Relaxed structures: P-31m Ta2N(10-10) on P63mc ZnO(10-10)

2 cells of Ta2N(10-10) on 3 of ZnO(10-10), with [1-210] along [0001]; the film is strained by −1.5% and −1.5% in the plane and +1.4% along its normal. The learned potential PET-MAD placed the film on the substrate, for up to three pairs of terminations. DFT then relaxed up to 6 Å on each side of the interface, with the rest of the substrate held and the rest of the film rigid, and the same atoms of each slab alone.

The interface (18 N, 48 O, 36 Ta and 48 Zn atoms), relaxed in r2SCAN+rVV10:
150
Lattice="0 5.2019 0 -9.6961 0 0 0 0 48" pbc="T T F"
O -8.083 3.217 6.711
O -4.851 3.217 6.711
O -1.619 3.217 6.711
Zn -8.087 5.027 7.035
Zn -4.855 5.027 7.035
Zn -1.623 5.027 7.035
Zn -6.467 2.608 7.513
Zn -3.235 2.608 7.513
Zn -0.003 2.608 7.513
O -6.471 0.644 7.64
O -3.239 0.644 7.64
O -0.007 0.644 7.64
O -6.465 3.235 9.469
O -3.233 3.235 9.469
O -0.001 3.235 9.469
Zn -6.465 5.194 9.542
Zn -3.233 5.194 9.542
Zn -0.001 5.194 9.542
O -8.081 0.644 10.419
O -4.849 0.644 10.419
O -1.617 0.644 10.419
Zn -8.081 2.624 10.387
Zn -4.849 2.624 10.387
Zn -1.617 2.624 10.387
Zn -8.08 0.002 12.273
Zn -4.848 0.002 12.273
Zn -1.616 0.002 12.273
O -8.08 3.228 12.273
O -4.848 3.228 12.273
O -1.616 3.228 12.273
O -6.464 0.627 13.206
O -3.232 0.627 13.206
O 0 0.627 13.206
Zn -6.464 2.603 13.206
Zn -3.232 2.603 13.206
Zn 0 2.603 13.206
Zn -6.464 0.002 15.072
Zn -3.232 0.002 15.072
Zn 0 0.002 15.072
O -6.464 3.228 15.072
O -3.232 3.228 15.072
O 0 3.228 15.072
O -8.08 0.627 16.005
O -4.848 0.627 16.005
O -1.616 0.627 16.005
Zn -8.08 2.603 16.005
Zn -4.848 2.603 16.005
Zn -1.616 2.603 16.005
Zn -8.08 0.002 17.871
Zn -4.848 0.002 17.871
Zn -1.616 0.002 17.871
O -8.08 3.228 17.871
O -4.848 3.228 17.871
O -1.616 3.228 17.871
O -6.464 0.627 18.804
O -3.232 0.627 18.804
O 0 0.627 18.804
Zn -6.464 2.603 18.804
Zn -3.232 2.603 18.804
Zn 0 2.603 18.804
Zn -6.464 0.002 20.67
Zn -3.232 0.002 20.67
Zn 0 0.002 20.67
O -6.464 3.228 20.67
O -3.232 3.228 20.67
O 0 3.228 20.67
O -8.08 0.627 21.603
O -4.848 0.627 21.603
O -1.616 0.627 21.603
Zn -8.08 2.603 21.603
Zn -4.848 2.603 21.603
Zn -1.616 2.603 21.603
Zn -8.036 5.151 23.448
Zn -1.664 5.165 23.426
Zn -4.848 0.03 23.484
O -8.078 3.182 23.461
O -1.66 3.202 23.473
O -4.819 3.251 23.488
Zn -0.025 2.462 24.234
O -0.01 0.498 24.364
O -3.207 0.682 24.43
Zn -6.431 2.582 24.364
O -6.477 0.602 24.477
Zn -3.247 2.671 24.52
O -0.062 2.928 26.132
Zn -0.079 4.86 26.081
O -6.591 3.261 26.186
Zn -3.237 0.146 26.275
Zn -6.412 0.071 26.374
O -3.116 3.395 26.399
O -4.777 1.22 26.931
Zn -8.09 2.378 26.952
O -8.321 0.299 27.3
Zn -1.559 2.443 27.308
O -1.428 0.354 27.45
Zn -4.987 3.31 27.461
Ta -4.741 0.812 28.864
N -8.393 2.601 28.95
Ta -9.562 0.887 28.964
Ta -2.511 4.3 28.961
Ta -7.348 4.409 29.036
N -3.605 2.565 29.056
N -1.204 0.009 30.358
Ta -7.171 1.739 30.448
Ta -9.68 3.459 30.406
N -6.001 5.18 30.441
Ta -2.383 1.74 30.477
Ta -4.865 3.438 30.456
Ta -9.68 0.848 31.95
Ta -4.845 0.838 32.009
N -8.466 2.595 31.999
N -3.621 2.584 32.019
Ta -7.226 4.321 32.006
Ta -2.368 4.326 31.975
Ta -7.228 1.721 33.535
Ta -2.373 1.716 33.544
Ta -4.835 3.445 33.543
Ta -0.004 3.449 33.521
N -8.472 5.184 33.525
N -3.597 5.178 33.528
Ta -9.677 0.845 35.079
Ta -4.829 0.845 35.079
N -6.031 2.582 35.078
N -1.183 2.582 35.078
Ta -7.24 4.319 35.081
Ta -2.392 4.319 35.081
Ta -7.226 1.721 36.628
Ta -2.378 1.721 36.628
Ta -9.688 3.44 36.627
Ta -4.84 3.44 36.627
N -8.457 5.184 36.634
N -3.608 5.184 36.634
Ta -4.848 0.831 38.161
Ta 0 0.831 38.161
N -8.457 2.581 38.169
N -3.609 2.581 38.169
Ta -7.22 4.33 38.163
Ta -2.372 4.33 38.163
Ta -7.236 1.694 39.719
Ta -2.388 1.694 39.719
Ta -9.68 3.465 39.716
Ta -4.832 3.465 39.716
N -6.032 5.18 39.777
N -1.184 5.18 39.777
Ta -9.493 0.89 41.126
Ta -4.645 0.89 41.126
Ta -7.422 4.272 41.129
Ta -2.574 4.272 41.129
N -8.457 2.582 41.288
N -3.609 2.582 41.288

The strained slab of P-31m Ta2N(10-10) alone (18 N and 36 Ta atoms), relaxed in r2SCAN+rVV10:
54
Lattice="0 5.2019 0 -9.6961 0 0 0 0 25.6" pbc="T T F"
N -8.468 2.546 6.614
N -3.62 2.545 6.614
Ta -9.533 0.88 6.773
Ta -4.685 0.88 6.773
Ta -7.404 4.212 6.773
Ta -2.556 4.212 6.773
Ta -7.249 1.672 8.145
Ta -2.401 1.672 8.145
Ta -9.688 3.419 8.145
Ta -4.839 3.419 8.145
N -6.044 5.146 8.111
N -1.196 5.146 8.111
Ta -4.852 0.802 9.7
Ta -0.004 0.802 9.7
N -8.468 2.545 9.731
N -3.62 2.545 9.731
Ta -7.236 4.288 9.7
Ta -2.388 4.288 9.7
N -8.468 5.146 11.247
N -3.62 5.146 11.247
Ta -7.237 1.685 11.253
Ta -2.388 1.685 11.253
Ta -4.852 3.406 11.252
Ta -0.004 3.406 11.252
Ta -9.687 0.808 12.799
Ta -4.839 0.808 12.799
N -6.042 2.545 12.798
N -1.194 2.545 12.798
Ta -7.251 4.282 12.801
Ta -2.403 4.282 12.801
Ta -7.237 1.684 14.348
Ta -2.389 1.684 14.348
Ta -4.85 3.403 14.347
Ta -0.002 3.403 14.347
N -8.467 5.147 14.354
N -3.619 5.147 14.354
Ta -4.858 0.794 15.881
Ta -0.01 0.794 15.881
N -8.467 2.544 15.889
N -3.619 2.544 15.889
Ta -7.231 4.293 15.883
Ta -2.383 4.293 15.883
Ta -7.247 1.657 17.439
Ta -2.399 1.657 17.439
Ta -9.69 3.428 17.436
Ta -4.842 3.428 17.436
N -6.043 5.143 17.497
N -1.195 5.143 17.497
Ta -9.503 0.853 18.846
Ta -4.655 0.853 18.846
Ta -7.433 4.235 18.849
Ta -2.584 4.235 18.849
N -8.468 2.545 19.008
N -3.62 2.545 19.008
